Relaxed point defects in Ba2Sr2Zr3O8Se2 (I4/mmm)

Each is one defect in a periodic cell, named by the atoms that it adds and removes. Nearby atoms may have rearranged, and its site needn't be the most stable one. Unless it was free, the lattice is the bulk crystal's, which may come from another functional.

O in place of one Sr atom (Ba10O41Se10Sr9Zr15, charge -4), relaxed in r2SCAN:
85
Lattice="8.4477 4.2239 0 4.2239 -8.4477 0 2.1119 2.1119 -16.4173" pbc="T T T"
O 8.412 -2.132 -16.389
O 12.637 -2.139 -16.398
O 4.2 2.134 -16.386
O 8.427 2.13 -16.402
O 6.266 -4.224 -16.338
O 10.521 -4.223 -16.291
O 12.639 2.113 -16.339
O 10.548 4.212 -16.343
Ba 8.411 -4.219 -14.366
Ba 4.196 0.013 -14.379
Ba 8.422 -0.005 -14.4
Ba 12.64 -0.018 -14.377
O 6.329 2.061 -14.353
Ba 8.425 4.221 -14.374
O 6.302 -6.35 -14.332
O 6.327 -2.054 -14.328
O 10.534 -2.058 -14.343
O 10.518 2.053 -14.332
Zr 6.312 -6.335 -12.263
O 6.311 -4.218 -12.309
O 10.533 -4.225 -12.322
O 4.198 -2.111 -12.283
Zr 6.304 -2.113 -12.277
O 8.422 -2.104 -12.261
Zr 10.536 -2.113 -12.292
O 12.644 -2.12 -12.277
O 4.205 2.106 -12.306
Zr 6.31 2.109 -12.313
O 8.425 2.106 -12.27
Zr 10.538 2.109 -12.278
O 10.529 4.214 -12.284
O 6.329 0.001 -12.244
O 10.512 -0.003 -12.23
Sr 8.429 -0.01 -10.233
Sr 8.419 -4.22 -10.071
Sr 4.208 0.001 -10.076
Sr 8.44 4.234 -10.117
Sr 4.195 -4.23 -10.049
Se 6.319 -6.335 -9.574
Se 6.329 2.121 -9.59
Se 6.316 -2.113 -9.539
Se 10.537 -2.124 -9.547
Se 10.529 2.113 -9.535
Se 8.422 -4.239 -6.957
Se 4.241 0.006 -6.956
Se 8.489 -0.024 -6.986
Se 8.518 4.301 -6.952
Se 4.19 -4.264 -6.935
Sr 6.431 2.137 -6.48
Sr 10.517 -2.169 -6.122
Sr 6.311 -2.137 -6.11
Sr 10.607 2.163 -6.123
O 5.306 2.088 -4.418
Zr 8.362 -4.611 -4.305
Zr 4.269 -4.213 -4.287
Zr 8.39 -0.054 -4.257
Zr 4.107 0.375 -4.306
Zr 8.458 4.278 -4.286
O 7.238 -6.327 -4.181
O 10.597 -4.045 -4.191
O 6.296 -3.908 -4.156
O 4.118 -2.142 -4.189
O 8.513 -2.108 -4.209
O 6.351 -0.257 -4.189
O 10.539 0.001 -4.194
O 8.383 2.092 -4.215
O 2.049 -0.281 -4.149
O 4.153 -6.32 -4.035
Ba 10.478 -2.157 -2.306
Ba 2.134 -2.122 -2.3
Ba 6.275 -2.088 -2.295
Ba 6.461 2.128 -2.192
O 8.439 -4.389 -2.14
O 4.186 -4.225 -2.08
O 8.448 0.029 -2.1
O 4.214 0.155 -2.142
O 8.432 4.188 -2.077
Ba 6.141 -6.335 -2.038
Zr 4.169 -4.208 -0.06
Zr 8.412 -4.245 -0.099
Zr 4.204 0.026 -0.102
Zr 8.431 -0.014 -0.062
Zr 12.637 -4.237 -0.039
O 4.189 -2.09 -0.038
O 8.416 -2.13 -0.043

O in place of one Sr atom (Ba10O41Se10Sr9Zr15, charge +3, atomic moments summing to 0.6 μB), loosely relaxed in r2SCAN:
85
Lattice="8.4477 4.2239 0 4.2239 -8.4477 0 2.1119 2.1119 -16.4173" pbc="T T T"
Zr 6.336 -2.125 -16.397
Zr 14.775 -2.114 -16.405
Zr 6.327 2.083 -16.396
O 8.441 2.12 -16.384
Zr 10.547 2.114 -16.402
O 12.664 2.079 -16.408
O 10.572 4.223 -16.372
O 12.669 -2.115 -16.342
O 6.32 -0.019 -16.342
O 6.384 -6.286 -14.326
Ba 8.47 -4.225 -14.304
O 6.37 -2.174 -14.295
O 10.505 -2.109 -14.3
Ba 4.225 -0.034 -14.305
Ba 8.438 -0.005 -14.294
Ba 12.654 0.009 -14.325
O 6.291 2.124 -14.302
O 10.56 2.067 -14.304
Ba 8.428 4.197 -14.338
Zr 6.334 -6.331 -12.302
O 6.29 -4.239 -12.166
O 10.584 -4.233 -12.21
O 4.222 -2.104 -12.194
Zr 6.352 -2.125 -12.207
Zr 10.553 -2.123 -12.244
O 12.673 -2.146 -12.226
O 6.318 -0.015 -12.229
O 10.589 -0.014 -12.161
O 4.205 2.071 -12.178
Zr 6.315 2.09 -12.212
O 8.439 2.115 -12.22
Zr 10.555 2.092 -12.231
O 10.529 4.218 -12.227
O 8.456 -2.135 -12.11
Sr 8.443 4.171 -10.478
Sr 4.218 -4.181 -10.308
Sr 4.238 -0.017 -10.275
Sr 8.464 -0.021 -10.074
Sr 8.495 -4.161 -10.029
Se 6.409 -6.328 -9.506
Se 6.263 -2.105 -9.412
Se 10.682 -2.141 -9.394
Se 6.358 2.129 -9.426
Se 10.546 2.152 -9.41
Se 13.213 -2.713 -7.478
Se 4.459 -4.644 -6.995
Se 8.388 0.011 -6.959
Se 3.7 0.327 -6.99
Se 8.356 -4.285 -6.876
O 1.816 0.554 -6.567
Sr 6.339 -2.144 -6.199
Sr 10.364 -2.117 -6.079
Sr 10.509 2.046 -6.132
Sr 6.26 2.123 -6.135
O 4.214 -2.162 -4.576
O 8.418 2.178 -4.478
O 10.614 -4.222 -4.436
O 6.283 -0.038 -4.378
O 10.548 0.047 -4.316
Zr 8.393 -4.288 -4.216
O 8.479 -2.086 -4.22
Zr 8.407 0.015 -4.212
O 4.143 -6.338 -4.09
Zr 4.246 -4.252 -4.13
Zr 4.17 -0.012 -4.125
O 4.326 2.07 -4.056
Zr 8.466 4.259 -4.07
O 6.337 -4.113 -4.048
O 2.106 -0.164 -3.96
Ba 6.362 -6.319 -2.078
O 8.556 -4.208 -2.113
O 4.162 -4.116 -2.121
Ba 6.369 -2.124 -2.081
Ba 10.505 -2.111 -2.091
O 4.309 -0.157 -2.113
O 8.407 0.091 -2.147
Ba 6.292 2.106 -2.064
O 8.305 4.129 -2.117
Ba 2.099 -2.149 -2.032
O 4.225 -6.345 -0.086
O 6.333 -4.24 -0.06
O 2.104 -0.001 -0.086
Zr 8.45 -4.224 -0.012
O 8.424 -2.109 -0.039
O 4.219 2.097 -0.045

O in place of one Sr atom (Ba10O41Se10Sr9Zr15, charge +1, atomic moments summing to 0.6 μB), loosely relaxed in r2SCAN:
85
Lattice="8.4477 4.2239 0 4.2239 -8.4477 0 2.1119 2.1119 -16.4173" pbc="T T T"
Zr 14.772 -2.101 -16.41
O 6.316 0.011 -16.367
Zr 6.327 2.116 -16.409
O 8.439 2.138 -16.375
O 10.566 4.232 -16.378
O 12.658 -2.102 -16.337
O 6.372 -6.289 -14.329
Ba 8.443 -4.21 -14.309
O 6.344 -2.141 -14.314
O 10.501 -2.093 -14.31
Ba 4.212 -0.002 -14.328
Ba 8.43 -0.003 -14.315
Ba 12.661 0.006 -14.315
O 6.305 2.141 -14.318
O 10.552 2.073 -14.315
Ba 8.432 4.231 -14.324
O 12.656 -2.141 -12.277
Zr 10.554 2.096 -12.252
O 10.54 4.219 -12.254
Zr 6.321 -6.316 -12.239
O 6.315 -4.219 -12.208
O 10.559 -4.224 -12.22
O 4.213 -2.072 -12.245
Zr 6.331 -2.114 -12.232
O 8.435 -2.104 -12.194
Zr 10.543 -2.113 -12.234
O 6.321 0.006 -12.247
O 10.558 -0.003 -12.173
O 4.218 2.081 -12.236
Zr 6.32 2.117 -12.239
O 8.437 2.126 -12.223
Sr 4.196 0.02 -10.39
Sr 8.457 4.214 -10.354
Sr 4.222 -4.229 -10.076
Sr 8.413 -4.212 -10.061
Sr 8.452 -0.017 -10.136
Se 6.329 -6.35 -9.524
Se 6.267 -2.05 -9.457
Se 10.557 2.132 -9.467
Se 10.588 -2.167 -9.44
Se 6.34 2.11 -9.446
Se 3.901 0.267 -7.202
Se 8.921 4.541 -7.118
Se 8.374 -0.007 -6.966
Se 4.289 -4.341 -6.918
Se 8.418 -4.255 -6.912
O 2.209 0.269 -6.394
Sr 6.288 -2.156 -6.226
Sr 10.517 -2.095 -6.175
Sr 10.575 1.925 -6.235
Sr 6.336 2.162 -6.095
O 10.602 -4.207 -4.392
O 4.168 -2.059 -4.385
O 8.421 2.163 -4.353
O 6.283 -0.003 -4.349
Zr 4.253 -4.245 -4.224
Zr 8.407 -4.245 -4.23
O 8.489 -2.087 -4.198
Zr 8.417 0.004 -4.205
O 10.529 0.051 -4.246
O 6.338 -4.07 -4.07
Zr 4.153 0.026 -4.11
O 4.329 2.112 -4.11
Zr 8.472 4.274 -4.095
O 4.125 -6.313 -4.05
O 2.089 -0.027 -3.794
Ba 6.332 -6.278 -2.097
O 8.538 -4.206 -2.119
O 4.183 -4.112 -2.119
Ba 2.103 -2.15 -2.096
Ba 6.338 -2.107 -2.111
Ba 10.528 -2.096 -2.118
O 4.357 -0.065 -2.111
O 8.386 0.071 -2.133
Ba 6.309 2.128 -2.092
O 8.261 4.167 -2.101
O 4.225 -6.326 -0.063
O 2.104 0.016 -0.09
O 8.432 -6.328 -0.034
Zr 4.211 -4.215 -0.016
O 6.326 -4.207 -0.042
Zr 8.444 -4.207 -0.013
O 8.421 -2.098 -0.034
Zr 8.427 0.008 0
O 10.542 -0.011 -0.003

O in place of one Sr atom (Ba10O41Se10Sr9Zr15, charge -1, atomic moments summing to 0.7 μB), loosely relaxed in r2SCAN:
85
Lattice="8.4477 4.2239 0 4.2239 -8.4477 0 2.1119 2.1119 -16.4173" pbc="T T T"
O 8.411 -2.08 -16.41
O 12.635 -2.088 -16.362
O 10.515 0.029 -16.372
O 4.196 2.145 -16.409
O 12.634 2.137 -16.397
O 8.42 2.152 -16.371
O 10.538 4.25 -16.388
O 6.299 0.029 -16.35
Ba 4.176 0.039 -14.37
O 6.309 -6.275 -14.322
Ba 8.406 -4.206 -14.343
O 6.314 -2.11 -14.319
O 10.495 -2.107 -14.295
Ba 8.407 0.023 -14.345
Ba 12.63 0.025 -14.341
O 10.515 2.123 -14.315
O 6.307 2.18 -14.305
Ba 8.423 4.262 -14.336
O 4.181 -2.059 -12.252
Zr 6.301 -2.087 -12.283
O 12.621 -2.072 -12.263
O 6.265 0.033 -12.262
O 4.182 2.12 -12.255
Zr 10.507 2.123 -12.267
Zr 6.295 2.156 -12.265
O 10.527 4.247 -12.275
Zr 6.271 -6.292 -12.241
O 6.282 -4.183 -12.207
O 10.515 -4.199 -12.196
O 8.399 -2.057 -12.211
Zr 10.516 -2.093 -12.235
O 10.514 0.023 -12.23
O 8.403 2.118 -12.215
Sr 4.137 0.044 -10.523
Sr 8.438 0.024 -10.177
Sr 4.202 -4.222 -10.113
Sr 8.409 4.251 -10.053
Sr 8.397 -4.21 -10.026
Se 6.314 -6.346 -9.542
Se 10.527 -2.084 -9.49
Se 6.288 -2.032 -9.513
Se 6.27 2.07 -9.476
Se 10.551 2.155 -9.526
Se 4.826 -0.496 -7.671
Se 8.467 -4.266 -6.866
Se 4.256 -4.134 -6.914
Se 8.519 0.063 -6.916
Se 8.378 4.185 -6.874
Sr 10.578 -2.103 -6.278
Sr 2.207 -1.938 -6.306
Sr 6.269 2.022 -6.259
O 3.886 0.182 -6.223
Sr 6.5 -2.212 -6.008
O 6.305 -0.001 -4.309
Zr 8.445 -4.261 -4.189
Zr 4.239 -4.217 -4.219
O 4.196 -2.075 -4.246
O 8.442 -2.079 -4.203
Zr 4.152 0.05 -4.187
Zr 8.456 0.051 -4.204
Zr 8.445 4.28 -4.214
O 4.104 -6.292 -4.074
O 10.539 -4.182 -4.13
O 6.326 -4.077 -4.052
O 10.542 0.052 -4.149
O 8.386 2.14 -4.124
O 2.067 -0.065 -3.996
O 4.303 2.134 -3.991
Ba 6.295 -6.301 -2.154
Ba 10.523 -2.096 -2.159
O 8.443 -4.152 -2.07
O 4.188 -4.144 -2.094
Ba 2.09 -2.089 -2.15
Ba 6.314 -2.077 -2.136
O 4.255 -0.036 -2.068
O 8.38 0.01 -2.098
Ba 6.337 2.149 -2.131
O 8.379 4.253 -2.077
O 4.193 -6.299 -0.005
O 8.405 -6.306 -0.004
Zr 4.19 -4.194 -0.035
Zr 8.413 -4.199 -0.018
Zr 12.638 -4.188 -0.025
Zr 4.199 0.033 -0.022
Zr 8.412 0.023 -0.016

O in place of one Sr atom (Ba10O41Se10Sr9Zr15, charge -3, atomic moments summing to 0.6 μB), loosely relaxed in r2SCAN:
85
Lattice="8.4477 4.2239 0 4.2239 -8.4477 0 2.1119 2.1119 -16.4173" pbc="T T T"
O 8.412 -2.133 -16.395
O 12.637 -2.14 -16.397
O 4.197 2.135 -16.393
O 8.426 2.132 -16.407
O 6.264 -4.223 -16.342
O 10.517 -4.224 -16.301
O 12.639 2.116 -16.341
O 10.547 4.213 -16.346
Ba 8.413 -4.217 -14.364
Ba 4.199 0.011 -14.382
Ba 8.42 -0.003 -14.4
Ba 12.639 -0.014 -14.382
O 6.326 2.064 -14.354
Ba 8.421 4.22 -14.378
O 6.306 -6.348 -14.328
O 6.329 -2.053 -14.326
O 10.531 -2.057 -14.342
O 10.517 2.053 -14.33
Zr 6.311 -6.335 -12.255
O 6.311 -4.218 -12.296
O 10.532 -4.223 -12.305
O 4.199 -2.11 -12.274
Zr 6.306 -2.11 -12.272
O 8.423 -2.112 -12.252
Zr 10.534 -2.11 -12.287
O 12.643 -2.118 -12.271
O 4.205 2.107 -12.291
Zr 6.314 2.11 -12.313
O 8.424 2.115 -12.265
Zr 10.536 2.108 -12.272
O 10.532 4.216 -12.278
O 6.322 0.003 -12.229
O 10.521 -0.002 -12.219
Sr 4.191 0.005 -10.152
Sr 8.442 -0.012 -10.216
Sr 8.453 4.243 -10.164
Sr 4.194 -4.24 -10.126
Sr 8.412 -4.222 -10.149
Se 6.327 -6.333 -9.563
Se 6.331 2.121 -9.588
Se 6.301 -2.115 -9.528
Se 10.532 -2.133 -9.527
Se 10.544 2.114 -9.516
Se 4.219 -4.254 -6.962
Se 8.41 -4.296 -6.984
Se 4.226 -0.003 -6.986
Se 8.496 -0.031 -6.988
Se 8.514 4.353 -6.958
Sr 6.451 2.122 -6.471
Sr 10.516 -2.157 -6.113
Sr 6.343 -2.14 -6.088
Sr 10.576 2.162 -6.102
O 5.308 2.078 -4.422
Zr 8.366 -4.622 -4.276
Zr 4.108 0.372 -4.277
Zr 8.454 4.281 -4.251
O 7.236 -6.332 -4.163
Zr 4.271 -4.206 -4.248
O 10.59 -4.049 -4.198
O 6.3 -3.905 -4.157
O 4.116 -2.137 -4.216
O 8.517 -2.114 -4.237
O 2.045 -0.284 -4.157
O 6.347 -0.265 -4.193
Zr 8.389 -0.055 -4.247
O 10.54 0.01 -4.206
O 8.375 2.097 -4.249
O 4.141 -6.313 -4.047
Ba 10.47 -2.156 -2.286
Ba 2.135 -2.12 -2.275
Ba 6.281 -2.083 -2.269
O 4.212 0.141 -2.152
Ba 6.462 2.119 -2.176
O 8.446 -4.384 -2.146
O 4.187 -4.214 -2.086
O 8.451 0.031 -2.109
O 8.428 4.187 -2.083
Ba 6.142 -6.332 -2.016
Zr 8.414 -4.243 -0.089
Zr 4.204 0.023 -0.094
Zr 8.432 -0.014 -0.055
Zr 4.167 -4.206 -0.048
Zr 12.634 -4.238 -0.027
O 4.189 -2.09 -0.036
O 8.415 -2.129 -0.047

O in place of one Zr atom (Ba10O41Se10Sr10Zr14, charge +2), loosely relaxed in r2SCAN:
85
Lattice="8.4477 4.2239 0 4.2239 -8.4477 0 2.1119 2.1119 -16.4173" pbc="T T T"
Zr 6.329 -2.098 -16.39
Zr 10.535 -2.133 -16.376
Zr 6.374 2.11 -16.392
Zr 10.58 2.099 -16.411
O 6.338 -6.366 -14.519
O 6.544 -2.167 -14.375
O 6.471 2.145 -14.359
O 10.391 2.183 -14.36
O 10.365 -2.107 -14.35
Ba 8.444 0.02 -14.335
Ba 8.27 -4.426 -14.18
Ba 12.823 -0.201 -14.231
Ba 4.066 0.199 -14.163
Ba 8.591 4.394 -14.146
O 4.216 -2.148 -12.59
O 10.504 -4.219 -12.285
Zr 6.261 -2.067 -12.348
Zr 10.463 -2.134 -12.252
O 6.402 0.038 -12.31
Zr 6.394 2.123 -12.252
Zr 10.615 2.095 -12.325
O 12.443 -2.192 -12.225
O 10.519 -0.024 -12.189
O 4.41 2.136 -12.208
O 6.355 -4.033 -12.141
O 8.537 2.079 -11.963
O 10.548 4.037 -11.97
O 8.334 -2.045 -11.922
Sr 4.421 -4.62 -10.679
Sr 8.367 -4.271 -10.597
Sr 3.878 0.57 -10.423
Sr 8.492 4.294 -10.445
Sr 8.458 0 -10.307
O 6.41 -5.922 -9.706
Se 10.533 -2.189 -9.479
Se 5.44 -1.945 -9.478
Se 6.357 2.187 -9.522
Se 3.027 -2.212 -9.391
Se 6.374 -5.834 -8.014
Se 8.141 -4.293 -7.345
Se 4.489 -4.483 -7.236
Se 8.479 -0.005 -7.093
Se 8.662 4.319 -7.088
Se 4.128 0.203 -6.915
Sr 6.419 2.161 -6.461
Sr 10.585 -2.14 -6.324
Sr 6.281 -1.997 -6.241
Sr 10.589 2.137 -6.19
Sr 6.337 -6.493 -5.404
O 10.51 -4.278 -4.614
O 4.249 -2.165 -4.499
O 8.475 -2.166 -4.472
O 10.615 -0.005 -4.492
O 8.427 2.066 -4.383
O 6.366 -0.109 -4.275
Zr 8.479 -0.034 -4.263
O 4.187 -6.357 -4.2
O 6.349 -4.267 -4.22
Zr 4.297 -0.06 -4.153
Zr 8.368 4.13 -4.208
Zr 4.211 -4.234 -4.123
Zr 8.475 -4.22 -4.124
O 2.08 -0.105 -4.129
O 4.209 2.087 -4.102
O 4.121 -4.127 -2.174
O 8.58 -4.126 -2.181
O 4.268 -0.142 -2.157
O 8.552 -0.067 -2.234
O 8.241 4.143 -2.237
Ba 2.103 -2.091 -2.04
Ba 6.37 -2.111 -2.041
Ba 10.571 -2.111 -2.013
Ba 6.329 2.05 -2.05
Ba 6.342 -6.379 -1.934
O 4.22 -6.336 -0.156
O 6.33 -4.222 -0.234
O 6.358 -0.027 -0.171
O 4.22 2.104 -0.165
O 8.468 2.076 -0.156
O 2.13 -0.008 -0.122
O 10.517 -4.242 -0.002
O 4.239 -2.121 -0.006
O 8.432 -2.121 -0.046
O 10.568 -0.032 -0.008
Zr 8.426 4.194 -0.034

O in place of one Zr atom (Ba10O41Se10Sr10Zr14, charge -2), loosely relaxed in r2SCAN:
85
Lattice="8.4477 4.2239 0 4.2239 -8.4477 0 2.1119 2.1119 -16.4173" pbc="T T T"
Zr 6.33 -2.098 -16.375
Zr 10.566 -2.116 -16.39
Zr 6.362 2.121 -16.384
Zr 10.589 2.108 -16.393
O 6.359 -6.318 -14.52
O 6.366 -2.15 -14.372
O 10.544 -2.068 -14.378
O 6.334 2.092 -14.373
O 10.516 2.087 -14.38
Ba 8.44 -0.003 -14.272
Ba 8.617 4.387 -14.164
Ba 8.261 -4.39 -14.078
Ba 12.823 -0.184 -14.131
Ba 4.062 0.174 -14.097
O 10.616 -4.232 -12.396
O 4.212 -2.149 -12.376
O 8.39 -2.052 -12.327
O 6.326 0.034 -12.287
O 8.48 2.052 -12.271
Zr 10.497 -2.157 -12.233
Zr 6.302 -2.092 -12.222
O 12.487 -2.11 -12.168
O 10.559 -0.048 -12.233
Zr 6.351 2.128 -12.225
Zr 10.57 2.081 -12.249
O 10.558 4.055 -12.205
O 6.318 -4.07 -12.14
O 4.383 2.136 -12.15
Sr 8.601 4.366 -10.564
Sr 4.247 -4.374 -10.533
Sr 4.066 0.206 -10.358
Sr 8.149 -4.49 -10.31
Sr 8.438 -0.004 -10.202
O 6.614 -6.485 -9.773
Se 10.376 -2.265 -9.548
Se 6.21 -2.078 -9.521
Se 10.622 2.091 -9.521
Se 6.415 2.209 -9.523
Se 5.491 -6.348 -8.414
Se 8.569 4.329 -7.105
Se 4.25 -4.283 -7.003
Se 8.341 -4.269 -6.964
Se 8.451 0.02 -6.986
Se 4.191 0.094 -6.961
Sr 6.312 -2.066 -6.366
Sr 6.337 2.15 -6.36
Sr 10.493 -2.136 -6.342
Sr 10.607 2.107 -6.314
Sr 6.442 -6.317 -5.718
O 10.604 -4.206 -4.43
O 4.27 -2.123 -4.364
O 8.489 2.146 -4.403
O 8.519 -2.091 -4.278
O 6.373 -0.008 -4.258
O 10.597 0.031 -4.309
O 4.284 -6.328 -4.214
Zr 4.233 -4.21 -4.156
O 6.374 -4.239 -4.166
Zr 8.504 -4.177 -4.187
O 2.139 0.018 -4.203
Zr 4.29 -0.02 -4.182
Zr 8.477 0.022 -4.229
O 4.274 2.114 -4.173
Zr 8.465 4.222 -4.186
O 4.194 -4.156 -2.166
O 8.552 -4.186 -2.172
O 4.274 -0.075 -2.165
O 8.49 0.045 -2.199
O 8.378 4.164 -2.224
Ba 2.142 -2.105 -2.053
Ba 6.368 -2.108 -2.062
Ba 10.564 -2.089 -2.053
Ba 6.34 2.093 -2.059
Ba 6.377 -6.316 -2.002
O 4.244 -6.32 -0.171
O 2.142 0.003 -0.161
O 6.347 -4.208 -0.145
O 10.56 -4.214 -0.079
O 4.26 -2.111 -0.068
O 8.443 -2.107 -0.13
O 6.356 0.001 -0.115
O 10.573 -0.007 -0.109
O 4.248 2.115 -0.143
O 8.474 2.1 -0.108
Zr 0.014 0.004 -0.028

O in place of one Zr atom (Ba10O41Se10Sr10Zr14, charge -4), loosely relaxed in r2SCAN:
85
Lattice="8.4477 4.2239 0 4.2239 -8.4477 0 2.1119 2.1119 -16.4173" pbc="T T T"
Zr 6.369 -2.079 -16.403
Zr 10.578 -2.12 -16.389
Zr 6.39 2.141 -16.395
Zr 10.617 2.111 -16.391
O 6.461 -6.334 -14.53
O 6.454 -2.091 -14.376
O 10.447 -2.105 -14.389
O 6.36 2.123 -14.369
O 10.596 2.079 -14.362
Ba 8.497 -0.002 -14.264
Ba 12.882 -0.115 -14.202
Ba 8.342 -4.364 -14.139
Ba 4.107 0.184 -14.09
Ba 8.691 4.393 -14.119
O 12.559 -2.028 -12.541
O 4.27 -2.121 -12.367
O 10.63 -4.223 -12.277
O 6.429 0.036 -12.318
O 8.528 2.09 -12.314
O 6.385 -4.052 -12.237
Zr 6.373 -2.081 -12.23
O 8.467 -2.084 -12.198
Zr 10.616 -2.135 -12.236
O 10.487 -0.043 -12.213
O 4.447 2.098 -12.198
Zr 6.423 2.123 -12.221
Zr 10.623 2.073 -12.223
O 10.587 4.038 -12.147
Sr 8.212 -4.504 -10.496
Sr 4.449 -4.413 -10.466
Sr 4.096 0.154 -10.35
O 11.37 -2.062 -10.268
Sr 8.62 4.331 -10.326
Sr 8.508 -0.072 -10.192
Se 6.262 -2.051 -9.533
Se 10.674 1.973 -9.511
Se 6.46 2.103 -9.516
Se 6.346 -6.371 -9.247
Se 10.041 -2.543 -9.045
Se 4.221 -4.25 -6.931
Se 8.463 -4.171 -6.931
Se 4.26 0.016 -6.931
Se 8.465 0.009 -6.906
Se 8.47 4.223 -6.935
Sr 6.367 -6.326 -6.259
Sr 6.332 -2.101 -6.341
Sr 6.346 2.138 -6.328
Sr 10.604 2.118 -6.335
Sr 10.604 -2.093 -6.061
O 4.246 -6.32 -4.223
Zr 4.258 -4.2 -4.192
O 6.366 -4.21 -4.212
Zr 8.48 -4.209 -4.18
O 10.591 -4.2 -4.25
O 4.253 -2.096 -4.227
O 8.502 -2.099 -4.203
O 2.153 0.027 -4.213
Zr 4.265 0.014 -4.198
O 6.373 0.012 -4.204
Zr 8.471 0.023 -4.18
O 10.589 -0.001 -4.213
O 4.264 2.131 -4.244
O 8.493 2.121 -4.207
Zr 8.493 4.225 -4.22
O 4.238 -4.194 -2.152
O 8.501 -4.223 -2.152
O 4.29 0.018 -2.156
O 8.458 4.231 -2.198
Ba 6.37 -6.317 -2.079
Ba 2.16 -2.098 -2.076
Ba 6.378 -2.093 -2.074
Ba 10.593 -2.101 -2.064
O 8.486 0.001 -2.138
Ba 6.375 2.121 -2.072
O 6.362 -4.194 -0.159
O 2.177 0.014 -0.159
O 4.263 -6.308 -0.113
O 2.156 -4.215 -0.098
O 10.582 -4.211 -0.065
O 4.278 -2.09 -0.096
O 8.479 -2.11 -0.097
O 6.384 -0.007 -0.086
O 4.261 2.122 -0.119
O 8.487 2.101 -0.109
Zr 0.051 0.008 -0.039

O in place of one Zr atom (Ba10O41Se10Sr10Zr14, charge -6), loosely relaxed in r2SCAN:
85
Lattice="8.4477 4.2239 0 4.2239 -8.4477 0 2.1119 2.1119 -16.4173" pbc="T T T"
Zr 6.314 -2.084 -16.38
Zr 10.536 -2.122 -16.382
Zr 6.367 2.133 -16.381
Zr 10.575 2.09 -16.377
O 6.333 -6.329 -14.505
O 10.428 -2.096 -14.391
O 6.381 -2.007 -14.389
O 10.513 1.978 -14.392
O 6.506 2.108 -14.392
Ba 8.445 -0.002 -14.257
Ba 8.27 -4.355 -14.116
Ba 12.809 -0.169 -14.12
Ba 4.07 0.178 -14.108
Ba 8.606 4.364 -14.134
O 4.221 -2.096 -12.46
O 10.575 -4.221 -12.438
O 6.33 -3.96 -12.375
O 12.418 -2.109 -12.378
O 4.489 2.13 -12.404
O 10.52 3.954 -12.395
O 8.373 -2.004 -12.292
O 10.501 -0.078 -12.321
O 6.376 0.076 -12.323
O 8.522 1.972 -12.266
Zr 10.467 -2.167 -12.208
Zr 6.277 -2.012 -12.205
Zr 10.618 2.008 -12.206
Zr 6.433 2.17 -12.21
O 6.363 -6.34 -11.037
Sr 4.67 -4.726 -10.469
Sr 3.792 0.487 -10.455
Sr 8.934 4.647 -10.466
Sr 7.958 -4.659 -10.439
Sr 8.45 0.004 -10.228
Se 10.519 -2.214 -9.538
Se 6.23 -2.067 -9.534
Se 10.678 2.067 -9.535
Se 6.365 2.207 -9.533
Se 6.311 -6.371 -8.471
Se 8.442 0.004 -6.939
Se 8.392 4.191 -6.859
Se 4.206 -4.17 -6.837
Se 8.487 -4.195 -6.847
Se 4.254 -0.041 -6.839
Sr 6.357 -2.138 -6.358
Sr 10.598 -2.085 -6.344
Sr 6.294 2.094 -6.317
Sr 10.54 2.15 -6.348
Sr 6.337 -6.328 -5.749
O 4.216 -6.338 -4.157
Zr 4.195 -4.198 -4.156
Zr 8.472 -4.196 -4.157
O 8.437 -2.098 -4.176
O 2.115 -0.01 -4.166
Zr 4.249 -0.023 -4.158
O 6.351 0.012 -4.167
Zr 8.452 0.004 -4.161
O 10.546 -0.003 -4.199
O 4.241 2.12 -4.166
O 8.446 2.096 -4.197
Zr 8.423 4.199 -4.186
O 6.331 -4.231 -4.131
O 10.557 -4.217 -4.122
O 4.226 -2.109 -4.089
O 8.46 4.186 -2.152
O 4.171 -4.23 -2.119
O 8.448 -4.222 -2.122
Ba 6.34 -2.121 -2.063
Ba 10.564 -2.106 -2.054
O 4.232 0.038 -2.122
O 8.486 0.005 -2.14
Ba 6.327 2.107 -2.057
Ba 6.335 -6.326 -2.015
Ba 2.115 -2.094 -2.05
O 6.359 -0.011 -0.16
O 4.223 -6.316 -0.094
O 6.317 -4.211 -0.148
O 10.539 -4.223 -0.084
O 4.236 -2.092 -0.133
O 8.439 -2.125 -0.137
O 2.139 0.005 -0.069
O 10.557 0.002 -0.091
O 4.228 2.119 -0.11
O 8.45 2.09 -0.071
Zr 12.67 -4.223 -0.003
